Relaxed structures from a DFT study of Te on Si's site in Si (Fd-3m)

They can include metastable forms and reference structures, such as a clean host or a free molecule. Learned potentials proposed many of the starting structures, and made any amorphous part.

A periodic cell (Si255Te, charge +2), relaxed in HSE06:
256
Lattice="-10.8781 10.8781 10.8781 10.8781 -10.8781 10.8781 10.8781 10.8781 -10.8781" pbc="T T T"
Si 9.517 9.518 -9.516
Si 10.88 8.161 -8.159
Si 8.158 10.878 -8.158
Si 9.523 6.804 -6.797
Si 6.799 9.521 -6.798
Si 6.799 14.952 -6.801
Si 16.314 5.439 -5.44
Si 5.44 5.45 -5.437
Si 8.158 8.16 -5.441
Si 13.596 8.157 -5.444
Si 10.876 10.877 -5.444
Si 8.158 13.595 -5.44
Si 5.446 16.308 -5.432
Si 4.092 4.102 -4.057
Si 9.524 4.083 -4.076
Si 6.802 6.805 -4.076
Si 12.239 6.798 -4.084
Si 4.079 9.521 -4.078
Si 9.517 9.521 -4.084
Si 6.793 12.24 -4.084
Si 4.077 14.952 -4.078
Si 5.44 2.721 -2.708
Si 16.314 2.719 -2.719
Si 8.157 5.438 -2.72
Si 13.592 5.428 -2.731
Si 2.714 5.45 -2.708
Si 5.436 8.16 -2.72
Si 10.871 8.152 -2.729
Si 2.719 10.878 -2.719
Si 8.147 10.873 -2.73
Si 5.438 13.595 -2.719
Si 2.724 16.306 -2.708
Si 9.523 1.362 -1.354
Si 20.395 1.358 -1.354
Si 1.362 4.08 -1.354
Si 6.802 4.083 -1.354
Si 12.24 4.074 -1.361
Si 17.68 4.073 -1.363
Si 4.081 6.804 -1.354
Si 9.517 6.798 -1.361
Si 14.97 6.777 -1.382
Si 1.362 9.518 -1.36
Si 6.793 9.52 -1.361
Si 4.076 12.238 -1.36
Si 9.496 12.251 -1.382
Si 1.357 14.952 -1.354
Si 6.792 14.961 -1.363
Si 4.077 17.676 -1.354
Si 4.082 1.363 -1.348
Si 1.356 20.393 -1.348
Si -0.002 0.001 0.006
Si 5.44 -0.001 0.006
Si 10.88 -0.001 0.002
Si 16.315 0.001 0.002
Si 2.718 2.721 0.006
Si 8.158 2.717 0.001
Si 13.596 2.714 -0.001
Si 0.001 5.439 0.003
Si 5.436 5.439 0.001
Si 10.871 5.43 -0.007
Si 16.318 5.428 -0.001
Si 13.568 8.116 -0.042
Si 2.718 8.161 0.002
Si 8.149 8.152 -0.007
Si 10.835 10.848 -0.042
Si 0.005 10.879 -0.001
Si 5.433 10.877 -0.001
Si 2.72 13.595 0.002
Si 8.147 13.599 -0.001
Si 0.002 16.318 0.001
Si 4.078 -1.359 1.362
Si 9.517 -1.357 1.36
Si 14.956 -1.358 1.361
Si 1.36 1.359 1.362
Si 6.799 1.36 1.363
Si 12.238 1.358 1.361
Si 17.677 1.357 1.36
Si -1.355 4.074 1.358
Si 4.079 4.08 1.363
Si 9.517 4.074 1.362
Si 14.961 4.068 1.357
Si 1.362 6.798 1.36
Si 6.793 6.798 1.362
Si 12.239 6.773 1.362
Si -1.349 9.515 1.357
Si 4.077 9.519 1.361
Si 9.492 9.52 1.362
Si 1.361 12.237 1.361
Si 6.787 12.241 1.356
Si -1.355 14.959 1.362
Si 4.076 14.958 1.36
Si 1.359 17.676 1.363
Si 5.437 -2.717 2.721
Si 10.876 -2.714 2.721
Si 16.318 -2.714 2.719
Si 2.719 0 2.72
Si 8.158 0 2.72
Si 13.597 0 2.72
Si 0.002 2.718 2.721
Si 5.437 2.717 2.719
Si 10.876 2.714 2.719
Si 16.318 2.714 2.721
Si -2.709 5.428 2.725
Si 2.719 5.439 2.72
Si 8.147 5.428 2.715
Si 13.597 5.417 2.72
Si 10.835 8.116 2.69
Si 0.005 8.157 2.721
Si 5.433 8.157 2.719
Si -2.698 10.878 2.72
Si 2.719 10.878 2.72
Si 8.136 10.878 2.72
Si 0.005 13.599 2.719
Si 5.433 13.599 2.721
Si -2.709 16.328 2.715
Si 2.719 16.317 2.72
Si 9.517 -4.074 4.077
Si 14.96 -4.068 4.083
Si 1.36 -1.359 4.077
Si 6.799 -1.36 4.077
Si 12.238 -1.358 4.079
Si -1.361 1.36 4.077
Si 4.078 1.359 4.077
Si 9.517 1.357 4.08
Si 14.956 1.358 4.079
Si 1.359 4.08 4.077
Si 6.793 4.074 4.082
Si 12.234 4.068 4.083
Si -1.355 6.798 4.078
Si 4.076 6.798 4.08
Si 9.496 6.776 4.093
Si 14.955 6.773 4.078
Si -4.054 9.52 4.078
Si 1.362 9.519 4.079
Si 6.787 9.515 4.083
Si -1.349 12.241 4.083
Si 4.077 12.237 4.079
Si 9.492 12.236 4.078
Si -4.058 14.98 4.093
Si 1.362 14.958 4.08
Si 6.793 14.959 4.077
Si 12.085 9.366 4.232
Si 10.871 -5.429 5.446
Si 8.158 -2.717 5.438
Si 13.596 -2.714 5.441
Si 5.44 0.001 5.434
Si 10.88 0.001 5.437
Si 16.315 -0.001 5.437
Si 2.72 2.721 5.434
Si 8.158 2.718 5.437
Si 13.598 2.714 5.441
Si 0.002 5.439 5.438
Si 5.438 5.44 5.437
Si 10.876 5.428 5.441
Si -2.71 8.152 5.446
Si 2.72 8.161 5.437
Si 8.147 8.157 5.441
Si 0.005 10.877 5.441
Si 5.433 10.879 5.441
Si -2.709 13.599 5.441
Si 2.718 13.596 5.437
Si 8.149 13.605 5.446
Si 0 16.317 5.437
Si 13.627 8.116 5.482
Si -5.397 10.848 5.482
Si 10.835 10.908 5.482
Si 9.517 -6.798 6.8
Si 6.802 -4.083 6.793
Si 12.24 -4.074 6.8
Si 4.082 -1.363 6.788
Si 9.523 -1.362 6.794
Si 1.356 1.363 6.788
Si 6.799 1.358 6.794
Si 12.237 1.357 6.8
Si -1.364 4.083 6.793
Si 4.077 4.081 6.794
Si 9.514 4.073 6.803
Si -4.079 6.798 6.8
Si 1.357 6.804 6.794
Si 6.793 6.795 6.803
Si 12.224 6.776 6.822
Si -6.801 9.52 6.825
Si -1.355 9.521 6.8
Si 4.076 9.518 6.8
Si 9.496 9.505 6.821
Si 1.362 12.238 6.8
Si 6.793 12.236 6.8
Si -4.058 12.251 6.821
Si 4.081 14.952 6.794
Si 5.44 -2.721 8.148
Si 2.719 0 8.137
Si 8.169 0.005 8.148
Si -0.002 2.721 8.148
Si 5.446 2.727 8.149
Si 2.724 5.45 8.148
Si 10.871 -8.151 8.169
Si 8.157 -5.438 8.16
Si 10.879 -2.717 8.159
Si 10.88 2.718 8.159
Si -2.719 5.438 8.16
Si 8.159 5.44 8.158
Si -5.432 8.152 8.169
Si 0.002 8.16 8.159
Si 5.438 8.161 8.158
Si 10.876 8.157 8.17
Si -8.159 10.878 8.181
Si -2.709 10.873 8.17
Si 2.719 10.878 8.159
Si 8.147 10.883 8.17
Si 0 13.595 8.159
Si 9.524 -4.083 9.515
Si 1.361 -1.358 9.493
Si 6.821 -1.373 9.496
Si 4.077 1.358 9.492
Si 9.523 1.358 9.518
Si 1.346 4.102 9.496
Si 6.8 4.081 9.517
Si -1.364 6.805 9.515
Si 4.077 6.804 9.517
Si 9.514 6.795 9.524
Si -4.079 9.521 9.524
Si 1.359 9.521 9.518
Si 6.793 9.517 9.524
Si 4.079 12.235 9.518
Si 5.481 0.03 10.836
Si 2.749 2.762 10.836
Si 8.158 -8.16 10.881
Si 8.169 -2.721 10.877
Si 8.168 2.727 10.871
Si -5.441 5.439 10.881
Si 5.446 5.449 10.871
Si -0.002 5.45 10.877
Si -8.158 8.157 10.884
Si -2.72 8.16 10.881
Si 2.72 8.164 10.877
Si 8.158 8.161 10.879
Si 4.231 -1.512 12.086
Si 1.208 1.512 12.087
Si 6.821 -4.102 12.225
Si 6.824 1.358 12.24
Si -1.382 4.102 12.225
Si 4.077 4.106 12.24
Si -4.085 6.804 12.236
Si 1.356 6.81 12.235
Si 6.799 6.804 12.24
Si 5.481 -2.762 13.628
Te 2.719 -0.001 13.598
Si -0.043 2.762 13.628
Si 5.481 2.762 13.568
Si -2.731 5.45 13.603
Si 2.719 5.461 13.598
Si 1.361 4.105 14.956
Si -6.799 6.798 14.955
Si 4.23 1.512 15.109
Si 2.689 2.762 16.36
Si 1.361 1.358 17.703

A periodic cell (Si255Te, charge +1, net moment 1 μB), relaxed in HSE06:
256
Lattice="-10.8781 10.8781 10.8781 10.8781 -10.8781 10.8781 10.8781 10.8781 -10.8781" pbc="T T T"
Si 9.518 9.519 -9.517
Si 10.882 8.163 -8.16
Si 8.158 10.878 -8.158
Si 9.526 6.807 -6.798
Si 6.799 9.52 -6.799
Si 6.801 14.953 -6.8
Si 5.439 5.446 -5.439
Si 8.158 8.159 -5.441
Si 5.444 16.309 -5.433
Si 4.087 4.101 -4.058
Si 9.521 4.081 -4.078
Si 6.8 6.802 -4.078
Si 12.239 6.797 -4.084
Si 4.079 9.52 -4.079
Si 9.516 9.52 -4.084
Si 6.791 12.239 -4.087
Si 4.078 14.953 -4.077
Si 5.439 2.72 -2.713
Si 16.315 2.719 -2.719
Si 8.157 5.438 -2.721
Si 13.594 5.426 -2.733
Si 2.716 5.453 -2.706
Si 5.437 8.159 -2.72
Si 10.872 8.153 -2.727
Si 2.719 10.878 -2.719
Si 8.145 10.875 -2.733
Si 5.438 13.595 -2.719
Si 2.723 16.304 -2.706
Si 4.081 1.362 -1.352
Si 9.526 1.361 -1.352
Si 14.957 1.359 -1.36
Si 20.394 1.359 -1.355
Si 1.361 4.082 -1.355
Si 6.8 4.081 -1.356
Si 12.239 4.075 -1.362
Si 4.08 6.807 -1.352
Si 9.517 6.798 -1.36
Si 14.965 6.778 -1.381
Si 1.361 9.519 -1.36
Si 6.794 9.52 -1.362
Si 4.078 12.237 -1.36
Si 9.497 12.246 -1.381
Si 1.359 14.95 -1.352
Si 6.795 14.959 -1.361
Si 4.078 17.675 -1.355
Si 1.357 20.394 -1.352
Si -0.001 0.001 0.004
Si 5.44 -0.001 0.003
Si 10.882 -0.001 0.004
Si 16.313 0.001 0.004
Si 2.718 2.721 0.003
Si 8.158 2.717 0.001
Si 13.596 2.716 -0.001
Si 0 5.44 0.002
Si 5.436 5.439 0.001
Si 10.872 5.431 -0.006
Si 16.317 5.433 0
Si 13.573 8.117 -0.042
Si 2.718 8.163 0.004
Si 8.15 8.153 -0.005
Si 0.003 10.879 -0.001
Si 5.436 10.877 -0.001
Si 10.836 10.854 -0.042
Si 2.72 13.594 0.004
Si 8.152 13.598 0
Si 0.002 16.318 0.001
Si 4.077 -1.358 1.361
Si 9.518 -1.358 1.36
Si 14.956 -1.358 1.361
Si 1.361 1.358 1.361
Si 6.799 1.359 1.361
Si 12.239 1.358 1.361
Si 17.677 1.359 1.36
Si -1.352 4.072 1.359
Si 4.078 4.08 1.361
Si 9.516 4.075 1.361
Si 14.959 4.072 1.358
Si 1.361 6.799 1.36
Si 6.794 6.797 1.361
Si 12.237 6.78 1.359
Si -1.353 9.516 1.357
Si 4.077 9.52 1.361
Si 9.499 9.518 1.359
Si 1.361 12.237 1.361
Si 6.791 12.24 1.358
Si -1.356 14.959 1.361
Si 4.078 14.958 1.36
Si 1.36 17.677 1.361
Si 5.435 -2.716 2.721
Si 10.877 -2.716 2.721
Si 16.318 -2.716 2.718
Si 2.719 0 2.72
Si 8.158 0 2.72
Si 13.598 0 2.719
Si 0.003 2.716 2.721
Si 5.435 2.716 2.718
Si 10.877 2.716 2.719
Si 16.318 2.716 2.721
Si -2.706 5.426 2.723
Si 2.719 5.439 2.72
Si 8.145 5.426 2.716
Si 13.597 5.425 2.72
Si 10.836 8.117 2.695
Si 0.003 8.158 2.721
Si 5.435 8.158 2.719
Si -2.706 10.878 2.72
Si 2.719 10.878 2.719
Si 8.144 10.878 2.72
Si 0.003 13.599 2.718
Si 5.435 13.599 2.721
Si -2.706 16.331 2.716
Si 2.719 16.317 2.72
Si 4.079 -4.079 4.078
Si 9.516 -4.075 4.078
Si 14.959 -4.072 4.082
Si 1.361 -1.358 4.078
Si 6.799 -1.359 4.078
Si 12.239 -1.358 4.078
Si -1.36 1.359 4.078
Si 4.078 1.359 4.078
Si 9.518 1.359 4.079
Si 14.956 1.358 4.078
Si 1.36 4.08 4.078
Si 6.791 4.072 4.08
Si 12.235 4.072 4.082
Si -1.356 6.797 4.078
Si 4.078 6.799 4.079
Si 9.497 6.778 4.087
Si 14.958 6.78 4.08
Si -4.061 9.518 4.08
Si 1.361 9.52 4.078
Si 6.791 9.516 4.082
Si -1.353 12.24 4.082
Si 4.077 12.237 4.078
Si 9.499 12.239 4.08
Si -4.058 14.979 4.087
Si 1.361 14.958 4.079
Si 6.794 14.96 4.078
Si 12.07 9.35 4.247
Si 5.437 -5.438 5.439
Si 10.872 -5.431 5.445
Si 2.718 -2.72 5.436
Si 8.158 -2.717 5.439
Si 13.596 -2.716 5.44
Si -0.001 -0.001 5.436
Si 5.44 0.001 5.436
Si 10.882 0.001 5.435
Si 16.313 -0.001 5.435
Si -2.719 2.717 5.439
Si 2.72 2.721 5.436
Si 8.159 2.719 5.437
Si 13.598 2.716 5.44
Si 0.002 5.439 5.439
Si 5.438 5.44 5.437
Si 10.877 5.433 5.44
Si -2.712 8.153 5.445
Si 2.72 8.163 5.435
Si 8.152 8.158 5.44
Si 0.003 10.877 5.44
Si 5.435 10.879 5.44
Si -2.714 13.598 5.44
Si 2.718 13.594 5.435
Si 8.15 13.603 5.445
Si 0 16.317 5.437
Si 13.622 8.118 5.48
Si -5.398 10.854 5.481
Si 10.837 10.903 5.48
Si 9.517 -6.798 6.8
Si 6.8 -4.081 6.795
Si 12.239 -4.075 6.801
Si 4.081 -1.362 6.791
Si 9.526 -1.36 6.791
Si 1.357 1.362 6.792
Si 6.8 1.359 6.795
Si 12.238 1.359 6.799
Si -1.361 4.081 6.795
Si 4.078 4.081 6.795
Si 9.517 4.076 6.8
Si -4.079 6.798 6.8
Si 1.359 6.806 6.791
Si 6.795 6.797 6.8
Si 12.23 6.778 6.82
Si -6.798 9.518 6.818
Si -1.356 9.52 6.801
Si 4.078 9.519 6.799
Si 9.497 9.51 6.82
Si -4.058 12.246 6.82
Si 1.361 12.238 6.799
Si 6.794 12.237 6.801
Si 4.08 14.95 6.791
Si 2.719 0 8.145
Si 8.172 0.004 8.145
Si 2.723 5.453 8.145
Si 10.872 -8.153 8.167
Si 8.157 -5.438 8.16
Si 5.439 -2.72 8.152
Si 10.878 -2.717 8.159
Si -0.001 2.72 8.152
Si 5.444 2.725 8.151
Si 10.88 2.719 8.158
Si -2.718 5.438 8.16
Si 8.16 5.441 8.157
Si -5.434 8.153 8.167
Si 0.002 8.159 8.159
Si 5.438 8.161 8.158
Si 10.877 8.158 8.165
Si -8.159 10.878 8.173
Si -2.706 10.875 8.172
Si 2.719 10.878 8.159
Si 8.145 10.882 8.172
Si 0 13.596 8.158
Si 6.8 -6.802 9.517
Si 9.522 -4.081 9.517
Si 1.359 -1.36 9.5
Si 6.82 -1.368 9.497
Si 4.08 1.361 9.5
Si 9.522 1.359 9.517
Si 1.352 4.101 9.497
Si 6.799 4.08 9.518
Si -1.362 6.802 9.517
Si 4.078 6.803 9.517
Si 9.516 6.797 9.522
Si -4.078 9.52 9.523
Si 1.36 9.52 9.518
Si 6.791 9.518 9.526
Si 5.48 0.024 10.837
Si 2.743 2.761 10.837
Si 8.158 -8.159 10.881
Si 8.165 -2.72 10.878
Si 8.166 2.725 10.873
Si -5.44 5.439 10.881
Si -0.001 5.446 10.878
Si 5.444 5.447 10.873
Si -8.158 8.158 10.882
Si -2.719 8.159 10.88
Si 2.72 8.162 10.877
Si 8.159 8.161 10.879
Si 4.248 -1.53 12.068
Si 1.189 1.53 12.068
Si 6.82 -4.1 12.23
Si 6.817 1.361 12.237
Si -1.381 4.101 12.23
Si 4.08 4.098 12.237
Si -4.087 6.807 12.237
Si 1.357 6.806 12.236
Si 6.8 6.803 12.239
Si 5.48 -2.761 13.622
Te 2.72 0.001 13.597
Si -0.042 2.761 13.622
Si 5.48 2.761 13.574
Si -2.733 5.453 13.601
Si 2.719 5.453 13.598
Si 1.359 4.098 14.958
Si 4.25 1.53 15.129
Si 2.695 2.762 16.359
Si 1.359 1.361 17.696

A periodic cell (Si255Te, charge +2), relaxed in DD-r2SCAN (8.5% exact exchange):
256
Lattice="-10.8755 10.8755 10.8755 10.8755 -10.8755 10.8755 10.8755 10.8755 -10.8755" pbc="T T T"
Si 9.515 9.516 -9.513
Si 10.877 8.159 -8.157
Si 8.156 10.876 -8.156
Si 9.521 6.803 -6.795
Si 6.797 9.519 -6.797
Si 6.798 14.949 -6.799
Si 5.439 5.449 -5.436
Si 16.31 5.438 -5.439
Si 8.156 8.158 -5.44
Si 13.593 8.155 -5.443
Si 10.873 10.875 -5.443
Si 8.156 13.592 -5.439
Si 5.444 16.304 -5.431
Si 4.091 4.101 -4.055
Si 9.522 4.082 -4.075
Si 6.8 6.803 -4.075
Si 12.237 6.796 -4.083
Si 4.078 9.519 -4.077
Si 9.515 9.518 -4.083
Si 6.791 12.237 -4.084
Si 4.076 14.949 -4.077
Si 5.439 2.721 -2.708
Si 16.31 2.718 -2.718
Si 2.713 5.449 -2.707
Si 8.155 5.437 -2.72
Si 13.589 5.427 -2.73
Si 10.868 8.15 -2.728
Si 5.435 8.158 -2.719
Si 2.718 10.876 -2.719
Si 8.145 10.871 -2.73
Si 5.436 13.592 -2.718
Si 2.723 16.302 -2.707
Si 9.521 1.362 -1.354
Si 20.39 1.358 -1.354
Si 1.361 4.08 -1.354
Si 6.8 4.082 -1.353
Si 12.237 4.073 -1.36
Si 17.676 4.073 -1.363
Si 4.08 6.803 -1.354
Si 9.515 6.796 -1.36
Si 14.967 6.775 -1.382
Si 1.361 9.516 -1.36
Si 6.792 9.518 -1.36
Si 4.075 12.235 -1.36
Si 9.493 12.249 -1.382
Si 1.357 14.948 -1.354
Si 6.791 14.958 -1.363
Si 4.076 17.672 -1.354
Si 4.081 1.363 -1.348
Si 1.355 20.388 -1.348
Si -0.002 0.001 0.006
Si 5.439 -0.001 0.006
Si 10.877 -0.001 0.002
Si 16.311 0.001 0.002
Si 2.717 2.721 0.006
Si 8.156 2.717 0.001
Si 13.593 2.714 -0.001
Si 0.001 5.438 0.003
Si 5.435 5.438 0.001
Si 10.868 5.428 -0.007
Si 16.314 5.427 -0.001
Si 8.147 8.15 -0.007
Si 13.565 8.114 -0.042
Si 2.717 8.159 0.002
Si 10.833 10.847 -0.042
Si 0.005 10.877 -0.001
Si 5.432 10.875 -0.001
Si 2.719 13.593 0.002
Si 8.145 13.596 -0.001
Si 0.002 16.314 0.001
Si 4.077 -1.358 1.362
Si 9.515 -1.357 1.359
Si 14.953 -1.357 1.36
Si 1.36 1.359 1.362
Si 6.797 1.36 1.362
Si 12.235 1.357 1.36
Si 17.673 1.357 1.359
Si -1.354 4.073 1.358
Si 4.078 4.079 1.362
Si 9.515 4.073 1.362
Si 14.957 4.067 1.356
Si 1.361 6.797 1.359
Si 6.792 6.796 1.362
Si 12.236 6.772 1.361
Si -1.349 9.513 1.356
Si 4.076 9.517 1.36
Si 9.49 9.518 1.362
Si 1.361 12.234 1.36
Si 6.785 12.239 1.356
Si -1.355 14.955 1.362
Si 4.075 14.955 1.359
Si 1.359 17.672 1.362
Si 5.435 -2.717 2.72
Si 10.873 -2.713 2.72
Si 16.314 -2.713 2.718
Si 2.718 0 2.719
Si 8.156 0 2.719
Si 13.594 0 2.719
Si 0.002 2.717 2.72
Si 5.435 2.717 2.718
Si 10.873 2.714 2.718
Si 16.314 2.714 2.72
Si -2.708 5.427 2.724
Si 2.718 5.438 2.719
Si 8.145 5.427 2.714
Si 13.594 5.417 2.719
Si 10.833 8.114 2.69
Si 0.005 8.155 2.72
Si 5.432 8.155 2.718
Si -2.698 10.876 2.719
Si 2.718 10.876 2.719
Si 8.135 10.876 2.719
Si 0.005 13.596 2.718
Si 5.432 13.596 2.72
Si -2.708 16.325 2.714
Si 2.718 16.314 2.719
Si 9.515 -4.073 4.076
Si 14.957 -4.067 4.082
Si 1.36 -1.358 4.076
Si 6.797 -1.359 4.076
Si 12.235 -1.357 4.078
Si -1.361 1.36 4.076
Si 4.077 1.359 4.076
Si 9.515 1.357 4.079
Si 14.953 1.357 4.078
Si 1.359 4.079 4.076
Si 6.791 4.073 4.081
Si 12.231 4.067 4.082
Si -1.355 6.796 4.076
Si 4.075 6.797 4.079
Si 9.493 6.775 4.092
Si 14.951 6.772 4.077
Si -4.053 9.518 4.077
Si 1.361 9.517 4.078
Si 6.785 9.513 4.082
Si -1.349 12.239 4.082
Si 4.076 12.234 4.078
Si 9.49 12.233 4.077
Si -4.056 14.977 4.092
Si 1.361 14.955 4.079
Si 6.792 14.955 4.076
Si 12.081 9.363 4.232
Si 10.868 -5.428 5.445
Si 8.156 -2.716 5.437
Si 13.593 -2.713 5.44
Si 5.439 0.001 5.433
Si 10.877 0.001 5.436
Si 16.311 -0.001 5.436
Si 2.719 2.721 5.433
Si 8.156 2.718 5.435
Si 13.595 2.714 5.44
Si 0.002 5.438 5.437
Si 5.436 5.438 5.435
Si 10.873 5.427 5.44
Si -2.71 8.15 5.445
Si 2.719 8.159 5.436
Si 8.145 8.155 5.44
Si 0.005 10.875 5.44
Si 5.432 10.877 5.44
Si -2.708 13.596 5.44
Si 2.717 13.593 5.436
Si 8.147 13.601 5.445
Si 0.001 16.313 5.435
Si 13.623 8.114 5.48
Si -5.396 10.847 5.48
Si 10.833 10.904 5.48
Si 9.515 -6.796 6.798
Si 6.8 -4.082 6.791
Si 12.237 -4.073 6.798
Si 4.081 -1.363 6.786
Si 9.521 -1.361 6.792
Si 1.356 1.363 6.786
Si 6.798 1.358 6.792
Si 12.234 1.357 6.798
Si -1.364 4.082 6.791
Si 4.076 4.08 6.792
Si 9.512 4.072 6.801
Si -4.078 6.796 6.798
Si 1.357 6.803 6.792
Si 6.791 6.794 6.801
Si 12.221 6.775 6.82
Si -6.8 9.518 6.823
Si -1.355 9.518 6.798
Si 4.075 9.516 6.798
Si 9.493 9.503 6.82
Si -4.056 12.249 6.82
Si 1.361 12.235 6.798
Si 6.792 12.233 6.798
Si 4.08 14.948 6.792
Si 5.439 -2.72 8.146
Si 2.718 0 8.136
Si 8.168 0.005 8.145
Si -0.002 2.721 8.146
Si 5.444 2.726 8.147
Si 2.723 5.449 8.145
Si 10.868 -8.15 8.166
Si 8.155 -5.437 8.158
Si 10.876 -2.716 8.157
Si 10.878 2.718 8.157
Si -2.718 5.437 8.158
Si 8.157 5.439 8.156
Si -5.431 8.15 8.166
Si 0.002 8.158 8.157
Si 5.436 8.159 8.157
Si 10.873 8.155 8.168
Si -8.157 10.876 8.178
Si -2.708 10.871 8.168
Si 2.718 10.876 8.157
Si 8.145 10.881 8.168
Si 0.001 13.592 8.157
Si 9.522 -4.082 9.513
Si 1.361 -1.357 9.491
Si 6.819 -1.373 9.494
Si 4.076 1.358 9.491
Si 9.521 1.358 9.515
Si 1.345 4.101 9.494
Si 6.798 4.08 9.515
Si -1.364 6.803 9.513
Si 4.076 6.802 9.515
Si 9.512 6.794 9.522
Si -4.078 9.518 9.521
Si 1.359 9.519 9.515
Si 6.791 9.514 9.522
Si 4.078 12.233 9.516
Si 5.48 0.029 10.833
Si 2.747 2.761 10.833
Si 8.156 -8.158 10.878
Si 8.167 -2.72 10.874
Si 8.166 2.726 10.869
Si -5.439 5.438 10.878
Si -0.002 5.449 10.874
Si 5.444 5.447 10.869
Si -8.156 8.155 10.881
Si -2.719 8.158 10.878
Si 2.719 8.162 10.874
Si 8.156 8.159 10.877
Si 4.231 -1.513 12.082
Si 1.206 1.513 12.082
Si 6.819 -4.101 12.222
Si 6.822 1.358 12.237
Si -1.383 4.101 12.222
Si 4.076 4.104 12.237
Si -4.085 6.803 12.233
Si 1.355 6.809 12.232
Si 6.798 6.802 12.237
Si 5.48 -2.761 13.623
Te 2.718 0 13.595
Si -0.043 2.761 13.623
Si 5.48 2.761 13.566
Si -2.731 5.449 13.6
Si 2.718 5.459 13.595
Si 1.361 4.104 14.952
Si -6.798 6.797 14.952
Si 4.231 1.513 15.107
Si 2.69 2.761 16.356
Si 1.361 1.358 17.698
